Relaxed crystal structures

Er5Sc2Pd2Te2 (Imm2), relaxed in r2SCAN:
{"group": "Imm2", "cell": {"a": 3.878, "b": 15.256, "c": 9.322}, "sites": [["Er", "2a", 0, 0, 0], ["Er", "4d", 0, 0.3172, 0.3797], ["Er", "4d", 0, 0.356, 0.7422], ["Sc", "4d", 0, 0.1276, 0.5922], ["Pd", "4d", 0, 0.2431, 0.0731], ["Te", "2a", 0, 0, 0.3492], ["Te", "2b", 0, 0.5, 0.2314]]}

Er5Sc2Pd2Sn2 (Imm2), no spin, relaxed in r2SCAN:
{"group": "Imm2", "cell": {"a": 3.594, "b": 15.866, "c": 9.754}, "sites": [["Er", "2a", 0, 0, 0], ["Er", "4d", 0, 0.3184, 0.3622], ["Er", "4d", 0, 0.3505, 0.7205], ["Sc", "4d", 0, 0.1203, 0.5611], ["Pd", "4d", 0, 0.2472, 0.054], ["Sn", "2a", 0, 0, 0.3249], ["Sn", "2b", 0, 0.5, 0.2302]]}

Er4Pd3Cu (Pmm2), relaxed in r2SCAN:
{"group": "Pmm2", "cell": {"a": 3.668, "b": 4.482, "c": 10.306}, "sites": [["Er", "1a", 0, 0, 0], ["Er", "1b", 0, 0.5, 0.2755], ["Er", "1c", 0.5, 0, 0.4993], ["Er", "1d", 0.5, 0.5, 0.7754], ["Pd", "1a", 0, 0, 0.7256], ["Pd", "1b", 0, 0.5, 0.5502], ["Pd", "1c", 0.5, 0, 0.2159], ["Cu", "1d", 0.5, 0.5, 0.0593]]}

Er4Pd3Cu (Im-3m), relaxed in r2SCAN:
{"group": "Im-3m", "cell": {"a": 6.88}, "sites": [["Er", "8c", 0.25, 0.25, 0.25], ["Pd", "6b", 0, 0.5, 0.5], ["Cu", "2a", 0, 0, 0]]}

Er3PdSn3 (C2/m), relaxed in r2SCAN:
{"group": "C2/m", "cell": {"a": 11.061, "b": 4.472, "c": 14.656, "beta": 108.77}, "sites": [["Er", "4i", 0.0312, 0, 0.3823], ["Er", "4i", 0.0953, 0, 0.9214], ["Er", "4i", 0.2348, 0, 0.2308], ["Pd", "4i", 0.2631, 0, 0.6116], ["Sn", "4i", 0.3613, 0, 0.4547], ["Sn", "4i", 0.3675, 0, 0.9238], ["Sn", "4i", 0.4805, 0, 0.7657]]}

ErPdTl (P-62m), relaxed in r2SCAN:
{"group": "P-62m", "cell": {"a": 7.827, "c": 3.647}, "sites": [["Er", "3f", 0.3995, 0, 0], ["Pd", "1a", 0, 0, 0], ["Pd", "2d", "1/3", "2/3", 0.5], ["Tl", "3g", 0.7278, 0, 0.5]]}

ErPdSn (P-62m), no spin, relaxed in r2SCAN:
{"group": "P-62m", "cell": {"a": 7.449, "c": 3.966}, "sites": [["Er", "3f", 0.4067, 0, 0], ["Pd", "1a", 0, 0, 0], ["Pd", "2d", "1/3", "2/3", 0.5], ["Sn", "3g", 0.7411, 0, 0.5]]}

ErPd2Ge (Pnma), relaxed in r2SCAN:
{"group": "Pnma", "cell": {"a": 7.29, "b": 7.063, "c": 5.545}, "sites": [["Er", "4c", 0.0285, 0.25, 0.1472], ["Pd", "8d", 0.1835, 0.051, 0.5855], ["Ge", "4c", 0.3804, 0.25, 0.8548]]}

ErRhSn (P-62m), no spin, relaxed in r2SCAN:
{"group": "P-62m", "cell": {"a": 7.555, "c": 3.713}, "sites": [["Er", "3f", 0.4034, 0, 0], ["Rh", "1a", 0, 0, 0], ["Rh", "2d", "1/3", "2/3", 0.5], ["Sn", "3g", 0.7347, 0, 0.5]]}
